Relaxed structures: GaSe on In2Se3-tet

In the stack, the two sheets are strained by up to about 3% to share a cell.

The stack (Ga26In24Se62), relaxed in r2SCAN+rVV10:
112
Lattice="13.7493 0 0 6.8746 11.9072 0 0 0 29.0091" pbc="T T F"
Se 0 0 6.957
Se 6.875 0.001 6.957
Se 3.438 1.985 6.958
Se 10.312 1.986 6.958
Se 6.875 3.97 6.959
Se 13.75 3.969 6.957
Se 3.438 5.953 6.958
Se 10.311 5.954 6.958
Se 6.874 7.938 6.958
Se 13.75 7.938 6.957
Se 10.311 9.923 6.957
Se 17.187 9.923 6.957
In 4.583 0 8.3
In 11.458 0 8.301
In 1.146 1.984 8.301
In 8.021 1.985 8.301
In 4.583 3.969 8.301
In 11.458 3.969 8.301
In 8.02 5.954 8.302
In 14.895 5.953 8.3
In 4.583 7.938 8.301
In 11.458 7.938 8.298
In 8.02 9.923 8.301
In 14.895 9.923 8.298
Se 2.291 0.003 9.999
Se 9.17 0 9.996
Se 5.73 1.986 10.001
Se 12.604 1.984 10
Se 2.29 3.968 10.001
Se 9.167 3.968 10.003
Se 5.729 5.953 10.005
Se 12.601 5.952 9.995
Se 9.165 7.94 10
Se 16.042 7.936 9.994
Se 5.731 9.923 10.001
Se 12.604 9.924 9.991
In 2.288 0.011 12.505
In 9.177 0 12.501
In 5.73 1.993 12.508
In 12.603 1.981 12.507
In 9.164 3.966 12.511
In 16.037 3.967 12.507
In 12.595 5.945 12.5
In 5.731 5.953 12.517
In 9.161 7.941 12.506
In 16.047 7.931 12.499
In 5.737 9.923 12.507
In 12.603 9.928 12.494
Se 0.002 0.002 13.794
Se 6.887 0.001 13.764
Se 3.441 1.989 13.79
Se 10.317 1.981 13.791
Se 6.879 3.97 13.798
Se 13.74 3.967 13.785
Se 3.432 5.944 13.786
Se 10.303 5.961 13.781
Se 6.873 7.94 13.795
Se 13.744 7.935 13.751
Se 10.313 9.936 13.768
Se 17.192 9.912 13.772
Se 2.415 0.768 17.278
Se 12.471 1.696 17.264
Se 8.77 2.613 17.27
Se 5.066 3.527 17.28
Se 15.124 4.45 17.286
Se 11.428 5.354 17.283
Se 7.72 6.273 17.269
Se 17.765 7.209 17.28
Se 14.064 8.115 17.315
Se 10.358 9.008 17.297
Se 6.654 9.939 17.267
Se 16.697 10.87 17.285
Se 12.988 11.766 17.307
Ga 0.297 0.166 18.411
Ga 10.359 1.091 18.413
Ga 6.663 2.005 18.418
Ga 2.949 2.908 18.416
Ga 13.001 3.823 18.415
Ga 9.303 4.746 18.412
Ga 5.604 5.674 18.41
Ga 15.656 6.588 18.424
Ga 11.943 7.489 18.428
Ga 8.234 8.413 18.414
Ga 18.29 9.341 18.414
Ga 14.594 10.253 18.43
Ga 10.872 11.154 18.424
Ga 0.299 0.166 20.847
Ga 10.359 1.083 20.849
Ga 6.668 1.997 20.849
Ga 2.944 2.908 20.846
Ga 12.996 3.825 20.848
Ga 9.305 4.747 20.847
Ga 5.601 5.677 20.845
Ga 8.239 8.416 20.848
Ga 18.289 9.339 20.849
Ga 15.648 6.593 20.852
Ga 11.943 7.496 20.855
Ga 14.598 10.25 20.856
Ga 10.882 11.154 20.852
Se 2.418 0.775 21.98
Se 12.47 1.694 21.987
Se 8.777 2.613 21.984
Se 5.07 3.529 21.967
Se 15.115 4.446 21.975
Se 11.416 5.357 21.984
Se 7.717 6.276 21.979
Se 17.765 7.2 21.981
Se 14.058 8.112 21.984
Se 10.355 9.02 21.985
Se 6.656 9.938 21.986
Se 16.707 10.86 21.993
Se 13.001 11.771 21.981
